Relaxed surfaces of TeBeGeO6 (P42nm)

Miller indices refer to the conventional cell with roughly a = 4.4 Å, c = 8.5 Å. A slab's termination, or an adsorbate's site, needn't be the most stable one. Unless it was free, the lattice is the bulk crystal's, which may come from another functional.

A (110) slab (8 Be, 8 Ge, 48 O and 8 Te atoms), relaxed in r2SCAN+rVV10:
72
Lattice="6.2492 0 0 0 8.5674 0 0 0 26.1209" pbc="T T F"
O 0 0.006 6.97
O 0 2.834 7.016
O 0 5.685 6.96
Be 0 7.158 7.479
Ge 0 1.332 8.103
O 1.921 7.095 8.129
O 4.328 7.095 8.129
O 1.946 1.466 8.184
O 4.304 1.466 8.184
Te 0 4.304 8.196
O 1.987 4.252 8.202
O 4.262 4.252 8.202
Te 3.125 0.013 8.456
Ge 3.125 5.661 8.484
Be 3.125 2.931 8.571
O 0 0.055 9.518
O 0 2.823 9.488
O 0 5.643 9.554
O 3.125 2.833 10.208
O 3.125 5.737 10.274
O 3.125 8.54 10.311
Be 0 2.871 11.137
Te 0 0.017 11.392
Ge 0 5.671 11.386
Ge 3.125 1.403 11.546
O 1.234 1.479 11.475
O 5.015 1.479 11.475
O 1.194 4.234 11.471
O 5.056 4.234 11.471
Te 3.125 4.276 11.517
O 1.245 7.105 11.478
O 5.004 7.105 11.478
Be 3.125 7.137 11.77
O 3.125 2.823 12.707
O 3.125 5.741 12.743
O 3.125 8.531 12.726
O 0 2.823 13.414
O 0 5.741 13.378
O 0 8.531 13.395
Be 0 7.137 14.351
Ge 0 1.403 14.574
O 1.891 1.479 14.646
O 4.358 1.479 14.646
O 1.931 4.234 14.65
O 4.318 4.234 14.65
Te 0 4.276 14.604
O 1.879 7.105 14.643
O 4.37 7.105 14.643
Te 3.125 0.017 14.729
Ge 3.125 5.671 14.735
Be 3.125 2.871 14.984
O 0 5.737 15.847
O 0 8.54 15.81
O 0 2.833 15.913
O 3.125 0.055 16.603
O 3.125 2.823 16.633
O 3.125 5.643 16.567
Be 0 2.931 17.55
Ge 0 5.661 17.637
Te 0 0.013 17.665
O 1.179 1.466 17.937
O 5.07 1.466 17.937
O 1.138 4.252 17.918
Te 3.125 4.304 17.925
O 5.111 4.252 17.918
Ge 3.125 1.332 18.018
O 1.204 7.095 17.992
O 5.046 7.095 17.992
Be 3.125 7.158 18.642
O 3.125 2.834 19.105
O 3.125 0.006 19.15
O 3.125 5.685 19.16

A (100) slab (6 Be, 6 Ge, 36 O and 6 Te atoms), relaxed in r2SCAN+rVV10:
54
Lattice="4.4188 0 0 0 8.5674 0 0 0 27.0658" pbc="T T F"
O 0.81 1.419 7.034
O 0.837 7.147 6.976
O 0.804 4.321 7.066
Be 0.811 2.911 7.678
Te 0.096 0.002 8
Ge 0.148 5.651 7.973
O 3.432 7.08 8.583
O 3.339 1.295 8.713
O 3.414 4.384 8.724
O 1.298 2.818 9.257
O 1.24 5.808 9.458
O 1.255 8.49 9.492
Te 2.22 4.302 10.147
Ge 2.22 1.378 10.172
Be 2.027 7.122 10.4
O 3.074 2.811 10.998
O 3.045 5.769 11.088
O 3.04 8.508 11.055
O 0.86 1.474 11.571
O 0.839 4.231 11.565
O 0.86 7.109 11.608
Te 4.388 0.022 12.447
Be 0.197 2.876 12.432
Ge 4.383 5.66 12.419
O 3.517 1.455 13.302
O 3.552 4.245 13.253
O 3.517 7.108 13.318
O 1.308 2.825 13.748
O 1.308 5.739 13.764
O 1.342 8.529 13.813
Ge 2.173 1.376 14.647
Te 2.179 4.306 14.619
Be 2.406 7.159 14.634
O 3.069 2.826 15.458
O 3.07 5.758 15.495
O 3.048 8.515 15.5
O 0.836 1.485 15.978
O 0.83 4.225 16.011
O 0.864 7.095 16.068
Be 4.236 2.839 16.666
Te 0.01 0.019 16.918
Ge 0.011 5.662 16.894
O 3.449 1.525 17.608
O 3.465 4.206 17.574
O 3.507 7.101 17.809
O 1.204 0.1 18.342
O 1.13 5.579 18.353
O 1.222 2.797 18.483
Ge 2.358 1.367 19.092
Te 2.306 4.286 19.065
Be 3.02 7.194 19.388
O 3.013 0.038 20
O 3.019 5.703 20.032
O 3.046 2.863 20.089

A (103) slab (10 Be, 10 Ge, 60 O and 10 Te atoms), relaxed in r2SCAN+rVV10 with the first 30 atoms held:
90
Lattice="4.4188 0 0 0 15.784 0 0 0 25.3872" pbc="T T F"
O 0.879 0.884 10.998
O 1.371 3.478 11.017
O 1.33 8.776 10.998
O 0.839 11.37 11.017
O 0.863 6.168 11.062
O 1.346 14.06 11.062
O 3.048 2.07 11.927
O 3.58 9.962 11.927
O 3.555 4.717 11.999
O 3.089 7.299 11.952
O 3.073 12.609 11.999
O 3.54 15.191 11.952
Te 0 0.938 12.702
Ge 2.209 3.553 12.677
Be 0 6.206 12.712
Te 2.209 8.83 12.702
Ge 0 11.445 12.677
Be 2.209 14.098 12.712
O 1.33 5.065 13.396
O 0.839 7.659 13.415
O 0.879 12.957 13.396
O 1.371 15.551 13.415
O 0.863 2.456 13.46
O 1.346 10.348 13.46
O 3.58 6.251 14.325
O 3.048 14.143 14.325
O 3.555 1.006 14.398
O 3.089 3.588 14.351
O 3.073 8.898 14.398
O 3.54 11.48 14.351
O 3.791 4.085 6.677
O 2.837 11.977 6.677
O 4.135 6.792 6.888
O 2.494 14.684 6.888
O 3.511 1.326 7.027
O 3.118 9.218 7.027
Be 4.379 5.317 7.362
Be 2.249 13.209 7.362
Ge 4.154 2.839 7.788
Ge 2.474 10.731 7.788
Te 2.173 0.369 7.944
Te 0.036 8.261 7.944
O 1.347 2.095 8.105
O 0.862 9.987 8.105
O 0.805 4.668 8.585
O 1.538 7.39 8.617
O 1.404 12.56 8.585
O 0.671 15.282 8.617
O 3.494 3.059 9.525
O 3.135 10.951 9.525
O 2.974 0.593 9.635
O 3.124 5.823 9.556
O 3.654 8.485 9.635
O 3.504 13.715 9.556
Te 0.003 4.655 10.275
Ge 2.211 7.207 10.292
Te 2.206 12.547 10.275
Ge 4.417 15.099 10.292
Be 2.41 2.003 10.421
Be 4.218 9.895 10.421
Be 0.062 2.747 14.866
Be 2.147 10.639 14.866
Te 2.194 5.173 15.124
Ge 0.001 7.743 15.093
Te 0.015 13.065 15.124
Ge 2.209 15.635 15.093
O 1.285 1.431 15.778
O 0.77 3.941 15.773
O 1.293 6.646 15.827
O 0.924 9.323 15.778
O 1.44 11.833 15.773
O 0.916 14.538 15.827
O 2.969 4.968 16.785
O 3.717 7.775 16.838
O 3.66 12.86 16.785
O 2.911 15.667 16.838
O 3.673 2.416 17.269
O 2.955 10.308 17.269
Te 2.024 1.582 17.51
Ge 0.043 4.141 17.473
Te 0.185 9.474 17.51
Ge 2.166 12.033 17.473
Be 0.127 6.914 18.017
Be 2.082 14.806 18.017
O 1.347 3.113 18.325
O 0.862 11.005 18.325
O 0.342 5.506 18.464
O 1.867 13.398 18.464
O 1.508 0.331 18.764
O 0.702 8.223 18.764

A (110) slab (12 Be, 12 Ge, 72 O and 12 Te atoms), relaxed in r2SCAN+rVV10 with the first 36 atoms held:
108
Lattice="6.2492 0 0 0 8.5674 0 0 0 32.3701" pbc="T T F"
O 0 2.822 13.379
O 0 5.743 13.402
O 0 8.529 13.437
Ge 0 1.396 14.623
O 1.903 1.46 14.623
O 4.346 1.46 14.623
Be 3.125 2.867 14.623
O 1.939 4.246 14.623
O 4.31 4.246 14.623
Te 0 4.283 14.623
Ge 3.125 5.68 14.623
O 1.881 7.105 14.623
O 4.368 7.105 14.623
Be 0 7.151 14.623
Te 3.125 8.566 14.623
O 0 5.743 15.844
O 0 8.529 15.809
O 0 2.822 15.866
O 3.125 2.822 16.504
O 3.125 5.743 16.526
O 3.125 8.529 16.562
Ge 3.125 1.396 17.747
O 1.221 1.46 17.747
O 5.028 1.46 17.747
Be 0 2.867 17.747
O 1.186 4.246 17.747
O 5.063 4.246 17.747
Te 3.125 4.283 17.747
Ge 0 5.68 17.747
O 1.244 7.105 17.747
O 5.006 7.105 17.747
Be 3.125 7.151 17.747
Te 0 8.566 17.747
O 3.125 8.529 18.933
O 3.125 2.822 18.991
O 3.125 5.743 18.969
O 0 0.006 7.021
O 0 5.672 7.008
O 0 2.827 7.071
Be 0 7.151 7.511
O 1.92 7.086 8.134
O 4.329 7.086 8.134
Ge 0 1.327 8.165
O 1.948 1.466 8.216
O 4.301 1.466 8.216
O 1.989 4.243 8.24
O 4.26 4.243 8.24
Te 0 4.296 8.253
Te 3.125 0.006 8.452
Ge 3.125 5.655 8.492
Be 3.125 2.922 8.588
O 0 2.816 9.545
O 0 0.057 9.572
O 0 5.634 9.605
O 3.125 2.825 10.24
O 3.125 5.749 10.285
O 3.125 8.521 10.308
Be 0 2.857 11.233
Te 0 0.01 11.456
Ge 3.125 1.399 11.535
O 1.245 1.474 11.498
O 5.004 1.474 11.498
O 1.207 4.233 11.495
O 5.042 4.233 11.495
Te 3.125 4.279 11.525
Ge 0 5.675 11.455
O 1.249 7.103 11.49
O 5 7.103 11.49
Be 3.125 7.134 11.647
O 3.125 2.821 12.746
O 3.125 5.758 12.716
O 3.125 8.514 12.678
O 0 2.821 19.624
O 0 5.758 19.654
O 0 8.514 19.692
Be 0 7.134 20.723
Ge 0 1.399 20.835
Te 0 4.279 20.845
Te 3.125 0.01 20.914
O 1.88 1.474 20.872
O 4.37 1.474 20.872
O 1.917 4.233 20.875
O 4.332 4.233 20.875
Ge 3.125 5.675 20.916
O 1.876 7.103 20.881
O 4.373 7.103 20.881
Be 3.125 2.857 21.137
O 0 2.825 22.13
O 0 5.749 22.085
O 0 8.521 22.062
O 3.125 0.057 22.798
O 3.125 2.816 22.825
O 3.125 5.634 22.765
Be 0 2.922 23.782
Te 0 0.006 23.918
Ge 0 5.655 23.879
O 1.136 4.243 24.131
O 5.114 4.243 24.131
Te 3.125 4.296 24.117
Ge 3.125 1.327 24.205
O 1.177 1.466 24.154
O 5.073 1.466 24.154
O 1.204 7.086 24.236
O 5.045 7.086 24.236
Be 3.125 7.151 24.86
O 3.125 0.006 25.349
O 3.125 2.827 25.299
O 3.125 5.672 25.362
